Relaxed point defects in GeSi2ZnLi6Te2Se8 (P21)

Each is one defect in a periodic cell, named by the atoms that it adds and removes. Nearby atoms may have rearranged, and its site needn't be the most stable one. Unless it was free, the lattice is the bulk crystal's, which may come from another functional.

Te in place of one Li atom (Ge4Li23Se32Si8Te9Zn4, charge -1), relaxed in r2SCAN+rVV10:
80
Lattice="3.4449 6.643 -10.4202 3.4449 -6.643 -10.4202 -13.8463 0 -0.0208" pbc="T T T"
Se -6.267 0.125 -20.22
Se 0.65 0.089 -19.685
Ge -7.307 0.961 -18.36
Te 4.07 0.004 -18.024
Se -2.633 0.17 -17.681
Zn -0.297 0.872 -17.565
Te -5.925 -0.283 -16.475
Si -3.749 0.919 -15.853
Se -4 3.172 -15.737
Li -6.627 -2.872 -15.591
Si 0.418 -2.462 -15.5
Se 0.595 -0.188 -15.542
Li 3.062 0.353 -15.463
Te 2.807 -3.382 -15.38
Te 2.845 3.18 -15.401
Te -8.131 -0.016 -14.67
Se -3.132 0.021 -13.866
Zn -3.081 -2.467 -13.755
Se -0.693 -3.173 -13.65
Se -0.647 3.383 -13.664
Zn -3.001 4.164 -13.717
Li -0.717 0.813 -13.59
Te -7.615 -3.471 -13.151
Te -7.478 3.131 -13.185
Ge 3.953 4.184 -13.184
Ge 3.741 -2.556 -13.01
Se 3.498 -0.238 -13.044
Se -4.098 -3.169 -11.608
Se -4.056 3.441 -11.6
Li -3.909 -5.744 -11.49
Li 0.419 -2.378 -11.467
Li -4.088 0.85 -11.517
Li 0.421 4.16 -11.454
Se -6.345 -0.139 -11.375
Se 0.147 0.112 -11.319
Se 2.804 3.468 -11.32
Si -6.191 4.304 -11.296
Se 2.643 -3.419 -11.212
Si -6.228 -2.324 -11.243
Li 2.526 0.993 -11.086
Si -0.677 -5.734 -9.622
Se -0.695 -3.495 -9.544
Li -9.556 -2.497 -9.494
Si -0.754 0.937 -9.454
Li -9.515 4.212 -9.451
Li -7.362 -5.724 -9.412
Se -7.086 -3.227 -9.384
Li -2.945 -2.441 -9.374
Se -9.747 0.053 -9.434
Li -7.408 0.961 -9.412
Se -0.644 3.167 -9.387
Se -7.047 3.467 -9.397
Li -2.934 4.151 -9.341
Se -2.898 0.146 -9.22
Ge -10.825 0.877 -7.59
Se -10.802 -3.401 -7.503
Li 0.616 -2.929 -7.532
Te 0.549 -0.1 -7.456
Se -10.829 3.195 -7.459
Li 0.66 3.871 -7.421
Li -6.159 -2.409 -7.232
Se -6.319 0.139 -7.196
Li -6.229 4.241 -7.172
Zn -3.95 0.846 -7.09
Se -3.77 -3.299 -7.031
Se -3.855 3.331 -7.006
Li -9.891 -2.993 -5.254
Te -9.768 -0.117 -5.349
Si -7.387 0.844 -5.322
Se -7.578 3.121 -5.281
Si -2.976 -2.495 -5.071
Se -2.932 -0.211 -5.116
Li -0.591 0.498 -5.076
Se -6.541 0.006 -3.401
Li -4.194 0.922 -3.235
Se 0.529 -0.145 -3.036
Li -10.97 0.438 -2.835
Li -0.916 0.726 -1.158
Se -3.351 0.009 -1.094
Se -9.601 -0.106 -0.907

Te in place of one Li atom (Ge4Li23Se32Si8Te9Zn4, charge -3), relaxed in r2SCAN+rVV10:
80
Lattice="3.4449 6.643 -10.4202 3.4449 -6.643 -10.4202 -13.8463 0 -0.0208" pbc="T T T"
Se -6.266 -0.063 -19.884
Se 0.606 0.104 -19.655
Ge -7.286 0.932 -18.083
Te 4.068 -0.019 -17.917
Se -2.928 0.126 -17.641
Zn -0.556 0.89 -17.611
Si -3.965 0.866 -15.762
Li -6.424 -2.734 -15.713
Si 0.322 -2.48 -15.731
Se 0.43 -0.181 -15.672
Te -6.398 0.081 -15.727
Se -3.963 3.148 -15.699
Te 2.811 3.253 -15.555
Li 2.834 0.507 -15.527
Se -0.615 -3.185 -13.757
Se -3.111 -0.011 -13.849
Zn -2.975 -2.507 -13.697
Se -0.619 3.382 -13.716
Zn -2.964 4.181 -13.705
Se 3.254 -0.874 -13.552
Li -0.714 0.816 -13.637
Te -7.448 3.283 -13.357
Ge 3.749 -3.461 -13.252
Ge 3.932 4.55 -13.256
Te -7.322 -3.227 -13.212
Te -8.483 -0.107 -12.4
Li 0.55 -2.413 -11.55
Li 2.593 0.871 -11.575
Se -4.004 3.502 -11.576
Li -3.923 -5.813 -11.5
Se -3.832 -3.246 -11.503
Li -3.748 0.97 -11.544
Se 2.836 3.413 -11.479
Li 0.506 4.134 -11.512
Se 0.136 0.075 -11.374
Si -6.197 4.265 -11.411
Li 2.605 -5.927 -11.295
Si -5.963 -2.405 -11.235
Se 2.707 -3.464 -11.141
Se -5.845 -0.173 -11.023
Li -9.446 -2.412 -9.685
Se -9.67 0.136 -9.711
Si -0.705 -5.719 -9.519
Se -0.624 -3.492 -9.529
Si -0.685 0.939 -9.474
Se -0.684 3.176 -9.541
Se -7.111 3.397 -9.549
Li -9.62 4.013 -9.522
Li -7.44 -5.739 -9.432
Se -7.006 -3.286 -9.449
Li -7.353 0.924 -9.363
Li -2.837 -2.416 -9.274
Li -2.954 4.162 -9.296
Se -2.828 0.154 -9.218
Ge -10.713 0.9 -7.676
Se -10.717 -3.38 -7.558
Li 0.7 -2.851 -7.563
Li 0.672 3.848 -7.618
Te 0.603 -0.075 -7.507
Se -10.819 3.253 -7.436
Li -6.279 -2.409 -7.258
Li -6.53 4.233 -7.283
Se -6.354 0.129 -7.159
Se -4.188 3.393 -7.164
Se -3.929 -3.287 -7.105
Zn -3.978 0.913 -7.149
Te -0.903 3.129 -5.487
Li -9.789 -2.867 -5.334
Te -9.756 -0.084 -5.272
Si -7.405 0.837 -5.266
Si -3.003 -2.52 -5.178
Se -2.981 -0.231 -5.185
Li -0.636 0.443 -5.168
Se -7.515 3.122 -5.214
Se -6.453 0.023 -3.371
Li -4.07 0.902 -3.181
Se 0.504 0.585 -3.035
Li -10.896 0.665 -2.843
Se -3.324 -0.013 -0.954
Se -9.638 -0.133 -0.89

Te in place of one Li atom (Ge4Li23Se32Si8Te9Zn4, charge +2, atomic moments summing to 0.6 μB), loosely relaxed in r2SCAN+rVV10:
80
Lattice="3.4449 6.643 -10.4202 3.4449 -6.643 -10.4202 -13.8463 0 -0.0208" pbc="T T T"
Se -6.375 0.131 -20.002
Se 0.559 0.091 -19.644
Ge -7.416 0.916 -18.108
Te 3.989 -0.072 -17.924
Se -2.822 0.077 -17.64
Zn -0.474 0.829 -17.526
Te -6.304 -0.073 -15.927
Li -6.406 -2.861 -15.809
Si -3.924 0.837 -15.819
Se -4.022 3.113 -15.764
Li 2.772 0.529 -15.59
Si 0.381 -2.511 -15.502
Se 0.47 -0.239 -15.506
Te 2.79 3.252 -15.452
Te 2.793 -3.428 -15.367
Zn -3.08 -2.481 -13.808
Se -3.22 -0.019 -13.847
Li -0.897 0.928 -13.753
Zn -3.058 4.152 -13.762
Se -0.741 -3.299 -13.709
Se 4.209 0.023 -13.692
Se -0.68 3.432 -13.652
Li -7.25 0.539 -13.402
Te -7.457 3.281 -13.388
Te -7.537 -3.401 -13.336
Ge 3.964 -2.275 -13.323
Ge 3.913 4.095 -13.241
Se -4.067 -3.215 -11.668
Li 0.25 -2.534 -11.556
Se -4.092 3.409 -11.641
Li -3.972 -5.778 -11.476
Se -0.271 -0.023 -11.505
Li -4.04 0.815 -11.491
Li 0.428 4.195 -11.493
Si -6.186 4.296 -11.352
Li 2.481 -5.66 -11.327
Se 2.775 -2.619 -11.34
Si -6.189 -2.444 -11.305
Se -6.314 -0.217 -11.305
Se 2.808 3.217 -11.305
Te 2.557 0.481 -11.065
Si -0.76 -5.748 -9.517
Se -0.683 -3.515 -9.491
Se -6.995 -3.375 -9.453
Si -0.858 0.928 -9.521
Se -0.679 3.139 -9.524
Se -7.114 3.493 -9.491
Li -7.402 -5.872 -9.406
Li -9.391 -2.651 -9.428
Li -2.962 -2.503 -9.382
Li -9.53 4.246 -9.427
Li -2.955 4.171 -9.401
Li -7.077 1.056 -9.323
Se -9.389 0.041 -9.217
Se -2.948 0.092 -9.183
Se -10.884 -3.407 -7.562
Te 0.621 -0.088 -7.617
Li 0.588 -2.884 -7.518
Ge -10.809 0.951 -7.54
Se -10.901 3.256 -7.538
Li 0.531 3.77 -7.477
Li -6.174 -2.501 -7.255
Li -6.145 4.171 -7.267
Se -6.286 0.051 -7.151
Se -3.769 3.295 -7.056
Se -3.793 -3.337 -7.028
Zn -3.942 0.834 -7.033
Li -9.824 -2.823 -5.455
Se -7.479 3.112 -5.381
Te -9.792 -0.034 -5.341
Si -7.362 0.843 -5.319
Si -3.054 -2.467 -5.082
Se -2.9 -0.196 -5.091
Li -0.482 0.335 -5.078
Se -6.588 -0.015 -3.383
Li -4.211 0.791 -3.17
Li -11.158 0.451 -2.854
Se 0.323 -0.232 -2.808
Se -9.689 -0.126 -1.005
Se -3.298 0.047 -0.955

Te in place of one Li atom (Ge4Li23Se32Si8Te9Zn4, charge -2, atomic moments summing to 0.6 μB), loosely relaxed in r2SCAN+rVV10:
80
Lattice="3.4449 6.643 -10.4202 3.4449 -6.643 -10.4202 -13.8463 0 -0.0208" pbc="T T T"
Se -6.306 -0.054 -19.92
Se 0.601 0.098 -19.655
Ge -7.292 0.936 -18.095
Te 4.063 -0.024 -17.919
Se -2.932 0.122 -17.638
Zn -0.559 0.854 -17.597
Si -3.977 0.861 -15.76
Li -6.36 -2.697 -15.743
Si 0.293 -2.492 -15.724
Te -6.421 0.119 -15.717
Se -3.967 3.148 -15.727
Se 0.407 -0.2 -15.65
Li 2.77 0.574 -15.649
Te 2.831 3.319 -15.488
Se -0.636 -3.182 -13.76
Se -3.134 -0.006 -13.844
Zn -2.991 -2.496 -13.71
Se -0.632 3.376 -13.683
Zn -2.992 4.198 -13.737
Li -0.716 0.787 -13.601
Se 3.219 -0.454 -13.547
Te -7.434 3.327 -13.465
Ge 3.832 -2.828 -13.41
Te -7.177 -3.299 -13.255
Ge 3.963 4.271 -13.251
Te -8.352 -0.074 -12.244
Se -4.065 3.468 -11.632
Li -3.922 -5.813 -11.497
Se -3.751 -3.258 -11.492
Li 0.554 -2.468 -11.534
Li -3.779 0.937 -11.539
Li 0.501 4.171 -11.522
Se 2.792 -3.466 -11.392
Li 2.565 0.817 -11.427
Se 2.848 3.368 -11.445
Si -6.221 4.277 -11.414
Li 2.575 -5.927 -11.329
Se 0.133 0.036 -11.336
Si -5.912 -2.501 -11.224
Se -5.821 -0.264 -10.963
Li -9.402 -2.42 -9.814
Se -9.728 0.133 -9.576
Se -0.66 3.169 -9.566
Se -7.177 3.358 -9.617
Si -0.709 -5.722 -9.499
Se -0.582 -3.497 -9.488
Si -0.701 0.931 -9.461
Li -9.634 4.051 -9.464
Li -7.463 -5.773 -9.416
Se -6.98 -3.34 -9.44
Li -7.385 0.88 -9.361
Li -2.79 -2.407 -9.276
Li -2.948 4.152 -9.344
Se -2.839 0.15 -9.202
Se -10.697 -3.378 -7.672
Li 0.759 -2.808 -7.564
Ge -10.79 0.921 -7.616
Li 0.611 3.845 -7.581
Te 0.545 -0.055 -7.437
Se -10.873 3.275 -7.417
Li -6.494 4.223 -7.36
Li -6.197 -2.442 -7.268
Se -6.355 0.107 -7.161
Zn -4.003 0.906 -7.15
Se -4.155 3.375 -7.193
Se -3.802 -3.314 -7.064
Li -9.768 -2.773 -5.491
Te -0.89 3.137 -5.394
Te -9.784 -0.031 -5.269
Si -7.402 0.864 -5.287
Se -7.453 3.146 -5.277
Si -3.032 -2.469 -5.112
Se -3.009 -0.197 -5.144
Li -0.655 0.458 -5.08
Se -6.489 0.028 -3.379
Li -4.118 0.92 -3.152
Se 0.449 -0.042 -2.936
Li -10.981 0.623 -2.804
Se -9.651 -0.136 -0.885
Se -3.335 0.007 -0.947

Te in place of one Zn atom (Ge4Li24Se32Si8Te9Zn3, charge +2), loosely relaxed in r2SCAN+rVV10:
80
Lattice="3.4449 6.643 -10.4202 3.4449 -6.643 -10.4202 -13.8463 0 -0.0208" pbc="T T T"
Se -6.386 -0.035 -19.891
Se 0.668 -0.024 -19.798
Ge -7.383 0.904 -18.062
Te 4.012 -0.075 -17.877
Se -3.171 -0.041 -17.661
Te -0.594 0.855 -17.555
Li -6.41 -2.878 -15.829
Te -6.41 -0.076 -15.785
Se -3.99 3.088 -15.767
Si -4.048 0.829 -15.685
Li 2.938 0.572 -15.477
Te 2.821 3.325 -15.46
Te 2.856 -3.406 -15.416
Si 0.448 -2.618 -15.422
Se 0.583 -0.285 -15.39
Zn -3.031 -2.514 -13.759
Se -3.088 -0.029 -13.846
Zn -3.035 4.161 -13.765
Se -0.657 3.441 -13.687
Se -0.659 -3.235 -13.564
Li -0.761 0.915 -13.496
Te -7.516 -3.376 -13.374
Te -7.496 3.275 -13.413
Se 3.821 -0.123 -13.329
Ge 3.874 -2.44 -13.157
Li -7.653 0.512 -13.238
Ge 3.904 4.226 -13.183
Li -4.042 -5.778 -11.651
Se -4.074 3.403 -11.674
Se -4.069 -3.234 -11.649
Li -3.994 0.83 -11.508
Li 0.515 4.141 -11.484
Li 2.604 -5.843 -11.374
Li 0.522 -2.457 -11.383
Si -6.204 -2.415 -11.358
Se -6.249 -0.189 -11.365
Se 0.109 0.015 -11.353
Se 2.844 3.337 -11.368
Si -6.204 4.215 -11.371
Se 2.842 -3.317 -11.315
Li 2.555 0.801 -11.347
Li -7.565 -5.729 -9.577
Li -2.894 -2.352 -9.551
Si -0.621 -5.718 -9.484
Se -7.042 -3.312 -9.487
Li -9.494 -2.505 -9.478
Se -9.778 0.022 -9.511
Si -0.739 0.933 -9.504
Se -0.671 3.163 -9.528
Se -7.069 3.33 -9.52
Li -9.512 4.076 -9.491
Se -0.686 -3.51 -9.431
Li -7.444 0.851 -9.431
Li -3.002 3.924 -9.378
Se -2.891 0.171 -9.207
Ge -10.824 0.907 -7.681
Se -10.858 3.224 -7.55
Se -10.833 -3.431 -7.537
Li 0.651 -2.785 -7.507
Te 0.556 -0.026 -7.478
Li 0.604 3.767 -7.539
Li -6.341 -2.363 -7.309
Li -6.235 3.998 -7.278
Se -6.297 0.152 -7.228
Se -3.834 -2.966 -7.095
Zn -3.936 0.85 -7.08
Se -3.828 3.338 -6.976
Li -9.802 -2.813 -5.419
Te -9.777 -0.049 -5.432
Si -7.387 0.842 -5.366
Se -7.483 3.119 -5.307
Se -2.914 -0.105 -5.066
Si -2.989 -2.37 -5.043
Li -0.516 0.459 -5.016
Se -6.568 -0.021 -3.443
Li -4.229 0.868 -3.142
Se 0.491 -0.101 -2.882
Li -10.967 0.475 -2.902
Se -9.678 -0.194 -0.919
Se -3.356 0.001 -0.949

Te in place of one Zn atom (Ge4Li24Se32Si8Te9Zn3, charge +1, atomic moments summing to 0.6 μB), loosely relaxed in r2SCAN+rVV10:
80
Lattice="3.4449 6.643 -10.4202 3.4449 -6.643 -10.4202 -13.8463 0 -0.0208" pbc="T T T"
Se 0.754 -0.085 -19.961
Se -6.431 -0.046 -19.876
Te -0.833 1.14 -18.108
Ge -7.42 0.887 -18.036
Te 3.968 -0.046 -17.866
Se -3.257 -0.127 -17.602
Li -6.393 -2.837 -15.814
Se -3.976 3.05 -15.762
Te -6.475 -0.051 -15.727
Si -4.068 0.78 -15.667
Se 0.412 -0.247 -15.596
Si 0.415 -2.506 -15.454
Li 2.757 0.51 -15.457
Te 2.832 3.3 -15.452
Te 2.832 -3.368 -15.404
Se -3.138 -0.025 -13.784
Zn -3.029 4.128 -13.762
Zn -3.028 -2.498 -13.727
Se -0.651 3.401 -13.681
Se -0.664 -3.223 -13.593
Li -0.739 0.831 -13.598
Te -7.513 -3.386 -13.366
Se 3.847 -0.095 -13.361
Te -7.47 3.288 -13.393
Ge 3.883 -2.41 -13.175
Li -7.648 0.537 -13.183
Ge 3.92 4.222 -13.192
Li -4.017 -5.808 -11.631
Se -4.075 -3.255 -11.617
Se -4.07 3.402 -11.647
Li -4.018 0.837 -11.474
Li 0.522 4.151 -11.5
Li 2.69 -5.784 -11.389
Li 0.502 -2.455 -11.426
Se 0.121 0.029 -11.369
Li 2.578 0.779 -11.362
Se 2.856 3.325 -11.382
Se 2.846 -3.268 -11.325
Si -6.214 -2.448 -11.332
Se -6.263 -0.22 -11.316
Si -6.196 4.22 -11.336
Si -0.586 -5.757 -9.563
Se -0.67 -3.537 -9.477
Se -7.078 -3.342 -9.466
Li -9.52 -2.505 -9.465
Li -2.852 -2.336 -9.549
Se -9.773 0.028 -9.485
Si -0.717 0.938 -9.514
Se -0.621 3.166 -9.515
Se -7.083 3.324 -9.501
Li -9.531 4.072 -9.483
Li -7.592 -5.796 -9.447
Li -7.437 0.847 -9.388
Li -2.954 3.935 -9.345
Se -2.867 0.18 -9.204
Ge -10.827 0.899 -7.649
Se -10.836 -3.439 -7.518
Li 0.642 -2.814 -7.531
Te 0.557 -0.038 -7.477
Se -10.854 3.216 -7.525
Li 0.61 3.806 -7.499
Li -6.341 -2.364 -7.296
Li -6.195 3.979 -7.253
Se -6.283 0.148 -7.203
Se -3.82 -2.888 -7.092
Zn -3.901 0.836 -7.047
Se -3.802 3.293 -6.991
Li -9.777 -2.83 -5.412
Te -9.767 -0.06 -5.414
Si -7.378 0.834 -5.342
Se -7.476 3.107 -5.281
Si -2.972 -2.383 -5.018
Se -2.897 -0.113 -5.017
Li -0.512 0.505 -5.012
Se -6.556 -0.044 -3.424
Li -4.211 0.879 -3.098
Se 0.53 -0.105 -2.9
Li -10.931 0.466 -2.864
Se -3.161 0.024 -0.993
Se -9.678 -0.187 -0.844

Te in place of one Si atom (Ge4Li24Se32Si7Te9Zn4, charge +2), loosely relaxed in r2SCAN+rVV10:
80
Lattice="3.4449 6.643 -10.4202 3.4449 -6.643 -10.4202 -13.8463 0 -0.0208" pbc="T T T"
Se -0.392 -0.014 -20.088
Se -6.36 -0.024 -19.886
Ge -7.288 0.914 -18.014
Te 4.146 -0.139 -17.696
Zn -0.859 0.757 -17.655
Se -3.15 0.016 -17.602
Li -6.341 -2.761 -15.83
Se 0.459 -0.234 -15.824
Se -3.986 3.121 -15.766
Te -6.424 0.026 -15.676
Si -4.002 0.848 -15.687
Si 0.418 -2.505 -15.579
Te 2.821 -3.376 -15.423
Li 2.762 0.541 -15.405
Te 2.884 3.292 -15.4
Zn -2.991 -2.439 -13.818
Se -3.055 0.021 -13.825
Zn -2.991 4.111 -13.778
Se -0.63 -3.183 -13.685
Li -0.628 0.771 -13.681
Se -0.642 3.335 -13.663
Te -7.471 -3.367 -13.406
Te -7.401 3.487 -13.352
Se 3.833 -0.101 -13.337
Ge 3.909 -2.417 -13.196
Li -7.704 0.701 -13.237
Ge 3.915 4.29 -13.138
Li -4.194 -5.51 -11.978
Se -4.042 -3.082 -11.673
Se -4.014 3.302 -11.652
Li 0.6 -2.422 -11.579
Li -3.95 0.714 -11.488
Li 0.514 4.058 -11.492
Si -6.205 -2.337 -11.407
Se -6.28 -0.114 -11.438
Li 2.551 0.804 -11.351
Li 2.666 -5.756 -11.339
Se 2.9 -3.263 -11.323
Se 0.112 0.027 -11.35
Se 2.889 3.36 -11.327
Si -6.105 4.043 -11.208
Se -6.004 6.373 -10.85
Se -0.632 -3.347 -9.565
Se -7.021 -3.203 -9.513
Li -9.474 -2.44 -9.468
Se -9.805 0.068 -9.488
Si -0.768 0.923 -9.504
Se -0.722 3.166 -9.528
Te -0.867 -5.817 -9.423
Li -3.008 -2.461 -9.361
Li -7.414 0.707 -9.383
Se -7.067 3.2 -9.419
Li -3.064 4.041 -9.38
Li -9.487 4.086 -9.433
Li -7.602 -5.592 -9.284
Se -2.878 0.079 -9.193
Se -10.867 -3.417 -7.573
Ge -10.833 0.947 -7.646
Li 0.616 -2.74 -7.478
Se -10.859 3.263 -7.508
Li 0.584 3.67 -7.524
Te 0.539 0.028 -7.445
Li -6.111 -2.512 -7.275
Se -6.27 0.027 -7.206
Li -6.188 4.118 -7.248
Se -3.75 -3.444 -7.065
Zn -3.92 0.769 -7.075
Se -3.83 3.226 -7.054
Li -9.769 -2.8 -5.489
Te -9.759 -0.044 -5.432
Si -7.355 0.811 -5.39
Se -7.446 3.088 -5.33
Si -3.007 -2.562 -5.087
Se -2.931 -0.281 -5.092
Li -0.572 0.482 -4.942
Se -6.575 -0.054 -3.435
Li -4.231 0.898 -3.244
Li -10.857 0.488 -2.884
Se 0.572 -0.032 -2.825
Se -3.204 -0.006 -1.051

Te in place of one Si atom (Ge4Li24Se32Si7Te9Zn4, charge +1, atomic moments summing to 0.6 μB), relaxed in r2SCAN+rVV10:
80
Lattice="3.4449 6.643 -10.4202 3.4449 -6.643 -10.4202 -13.8463 0 -0.0208" pbc="T T T"
Se 0.153 0.155 -19.865
Se -6.358 -0.022 -19.836
Ge -7.314 0.844 -17.944
Se -2.949 0.064 -17.627
Zn -0.636 0.823 -17.568
Te 4.248 -0.306 -17.423
Li -6.367 -2.831 -15.848
Se -3.986 3.124 -15.777
Se 0.523 -0.198 -15.67
Te -6.262 -0.051 -15.709
Si -3.889 0.849 -15.721
Si 0.42 -2.476 -15.554
Te 2.838 3.307 -15.456
Te 2.807 -3.389 -15.406
Li 2.831 0.576 -15.284
Zn -3.015 -2.444 -13.801
Se -3.019 0.025 -13.811
Zn -3.024 4.147 -13.779
Se -0.645 -3.177 -13.68
Se -0.654 3.406 -13.665
Li -0.63 0.842 -13.618
Te -7.519 -3.376 -13.41
Te -7.482 3.303 -13.416
Li -7.62 0.54 -13.3
Ge 3.876 -2.442 -13.166
Se 3.868 -0.123 -13.22
Ge 3.911 4.239 -13.201
Li -4.171 -5.691 -11.784
Se -4.082 -3.179 -11.698
Se -4.073 3.393 -11.677
Li 0.594 -2.389 -11.593
Li -3.985 0.821 -11.522
Li 0.495 4.077 -11.469
Si -6.221 -2.393 -11.398
Se -6.26 -0.166 -11.4
Se 2.865 3.366 -11.361
Li 2.656 -5.855 -11.323
Se 2.85 -3.337 -11.323
Se 0.146 0.067 -11.335
Li 2.589 0.828 -11.277
Si -6.202 4.181 -11.339
Se -0.76 -3.245 -9.655
Se -7.052 -3.279 -9.522
Se -9.794 -0.046 -9.463
Si -0.767 0.943 -9.496
Se -0.725 3.182 -9.493
Se -7.059 3.261 -9.504
Li -9.47 4.093 -9.487
Li -7.508 -5.74 -9.37
Te -0.811 -5.737 -9.396
Li -9.525 -2.575 -9.431
Li -3.12 -2.416 -9.399
Li -7.45 0.782 -9.425
Li -3.041 4.141 -9.406
Se -2.897 0.13 -9.227
Li 0.562 -2.751 -7.579
Ge -10.81 0.879 -7.639
Se -10.817 3.194 -7.561
Se -10.933 -3.482 -7.511
Li 0.631 3.614 -7.505
Te 0.534 0.007 -7.444
Li -6.176 -2.482 -7.307
Li -6.222 4.15 -7.31
Se -6.307 0.073 -7.23
Se -3.793 -3.353 -7.053
Zn -3.96 0.836 -7.114
Se -3.837 3.306 -7.056
Li -9.795 -2.819 -5.455
Te -9.766 -0.051 -5.389
Si -7.366 0.836 -5.381
Se -7.446 3.115 -5.348
Si -3.027 -2.49 -5.093
Se -2.954 -0.21 -5.131
Li -0.594 0.481 -4.987
Se -6.559 -0.015 -3.439
Li -4.225 0.926 -3.261
Se 0.484 -0.083 -2.882
Li -10.969 0.482 -2.834
Se -3.276 0.001 -1.074
Se -9.714 -0.224 -0.811

Te in place of one Ge atom (Ge3Li24Se32Si8Te9Zn4, charge +2), loosely relaxed in r2SCAN+rVV10:
80
Lattice="3.4449 6.643 -10.4202 3.4449 -6.643 -10.4202 -13.8463 0 -0.0208" pbc="T T T"
Se -6.469 0.008 -20.765
Se 0.544 0.085 -19.559
Te -7.33 0.766 -18.199
Te 3.832 -0.085 -17.927
Se -2.905 0.108 -17.69
Zn -0.544 0.877 -17.477
Li -6.347 -2.923 -15.824
Si -3.869 0.849 -15.789
Se -3.983 3.114 -15.766
Te -6.261 -0.094 -15.687
Si 0.394 -2.476 -15.5
Se 0.46 -0.193 -15.509
Te 2.811 -3.366 -15.413
Li 2.788 0.634 -15.427
Te 2.877 3.415 -15.398
Zn -3.033 -2.539 -13.76
Se -3.174 -0.051 -13.84
Zn -3.011 4.143 -13.75
Se -0.659 -3.23 -13.641
Se -0.651 3.392 -13.64
Li -0.773 0.831 -13.527
Te -7.51 -3.341 -13.384
Se 3.937 -0.027 -13.406
Te -7.448 3.272 -13.381
Ge 3.904 -2.338 -13.253
Li -7.56 0.534 -13.173
Ge 3.913 4.038 -13.055
Li 2.077 -5.446 -11.682
Se -4.055 -3.236 -11.63
Se -4.037 3.369 -11.639
Li -3.885 -5.802 -11.495
Li 0.434 -2.38 -11.508
Se 2.816 -3.097 -11.379
Li 2.583 0.607 -11.37
Li -3.973 0.799 -11.448
Li 0.463 4.125 -11.443
Si -6.192 -2.443 -11.328
Se -6.24 -0.214 -11.284
Se 0.092 0.064 -11.304
Se 2.762 3.156 -11.319
Si -6.138 4.226 -11.331
Li -7.502 -5.85 -9.579
Si -0.834 -5.714 -9.591
Se -0.656 -3.503 -9.551
Li -9.53 4.085 -9.622
Se -7.061 -3.372 -9.492
Li -9.428 -2.478 -9.548
Se -9.739 0.038 -9.468
Se -7.092 3.387 -9.5
Li -2.928 -2.447 -9.385
Si -0.771 0.946 -9.449
Se -0.693 3.175 -9.45
Li -2.973 4.133 -9.368
Li -7.393 0.885 -9.349
Se -2.883 0.115 -9.159
Ge -10.82 0.959 -7.677
Se -10.867 -3.389 -7.592
Li 0.555 -2.726 -7.564
Se -10.813 3.293 -7.564
Li 0.621 3.711 -7.474
Te 0.567 0.04 -7.394
Li -6.156 -2.502 -7.309
Li -6.197 4.175 -7.286
Se -6.271 0.055 -7.2
Zn -3.934 0.852 -7.054
Se -3.745 -3.305 -7.013
Se -3.826 3.323 -7.022
Li -9.788 -2.807 -5.425
Te -9.791 -0.034 -5.448
Si -7.36 0.81 -5.37
Se -7.427 3.086 -5.348
Se -2.914 -0.17 -5.052
Si -3.036 -2.449 -5.041
Li -0.54 0.494 -4.808
Se -6.613 -0.04 -3.42
Li -4.301 0.877 -3.228
Li -10.848 0.526 -2.889
Se 0.594 -0.196 -2.412
Se -3.513 -0.04 -1.018
Se -9.568 -0.19 -0.937

Te in place of one Ge atom (Ge3Li24Se32Si8Te9Zn4, charge +1, atomic moments summing to 0.6 μB), loosely relaxed in r2SCAN+rVV10:
80
Lattice="3.4449 6.643 -10.4202 3.4449 -6.643 -10.4202 -13.8463 0 -0.0208" pbc="T T T"
Se -6.397 0.094 -20.167
Se 0.427 0.12 -19.686
Te 3.657 -0.122 -17.954
Te -7.45 0.802 -18.037
Se -2.893 0.061 -17.596
Zn -0.546 0.847 -17.526
Li -6.323 -2.951 -15.813
Si -3.819 0.813 -15.668
Se -4.001 3.083 -15.734
Se 0.494 -0.216 -15.573
Si 0.423 -2.495 -15.521
Te 2.834 -3.372 -15.437
Te -6.119 -0.202 -15.434
Li 2.82 0.555 -15.415
Te 2.825 3.311 -15.428
Se -2.945 -0.009 -13.755
Se -0.623 -3.252 -13.658
Zn -2.979 -2.493 -13.744
Se -0.661 3.419 -13.654
Zn -3.031 4.15 -13.749
Li -0.575 0.879 -13.537
Te -7.505 -3.368 -13.376
Se 3.919 -0.078 -13.357
Te -7.517 3.309 -13.412
Ge 3.894 -2.397 -13.223
Ge 3.869 4.232 -13.172
Li -7.592 0.58 -13.145
Li -4.052 -5.793 -11.57
Se -4.063 -3.234 -11.647
Se -4.089 3.413 -11.641
Li 2.35 -5.698 -11.53
Li 0.477 -2.458 -11.485
Li -3.949 0.829 -11.493
Li 0.462 4.171 -11.471
Se 2.837 -3.23 -11.367
Li 2.617 0.79 -11.37
Se 2.798 3.332 -11.364
Si -6.212 4.239 -11.363
Si -6.189 -2.425 -11.342
Se -6.209 -0.194 -11.301
Se 0.187 0.017 -11.324
Si -0.906 -5.712 -9.599
Li -9.461 -2.468 -9.552
Se -0.712 -3.497 -9.542
Se -7.063 -3.316 -9.488
Se -9.744 0.06 -9.498
Si -0.737 0.912 -9.507
Se -0.7 3.143 -9.519
Se -7.117 3.377 -9.515
Li -9.545 4.126 -9.544
Li -7.411 -5.804 -9.398
Li -2.979 -2.478 -9.374
Li -7.394 0.881 -9.371
Li -2.97 4.163 -9.392
Se -2.857 0.089 -9.221
Ge -10.815 0.94 -7.679
Se -10.908 -3.318 -7.598
Li 0.501 -2.768 -7.534
Se -10.836 3.269 -7.539
Li 0.597 3.723 -7.536
Te 0.571 0.005 -7.449
Li -6.201 -2.491 -7.272
Li -6.183 4.14 -7.304
Se -6.268 0.07 -7.217
Zn -3.911 0.832 -7.114
Se -3.798 3.306 -7.05
Se -3.814 -3.328 -7.032
Li -9.799 -2.807 -5.434
Te -9.76 -0.023 -5.45
Si -7.334 0.826 -5.369
Se -7.393 3.101 -5.33
Si -3.04 -2.473 -5.083
Se -2.928 -0.197 -5.115
Li -0.556 0.485 -4.965
Se -6.588 -0.024 -3.415
Li -4.231 0.847 -3.215
Li -10.988 0.491 -2.95
Se 0.47 -0.086 -2.81
Se -9.738 -0.174 -0.954
Se -3.437 0.007 -0.985
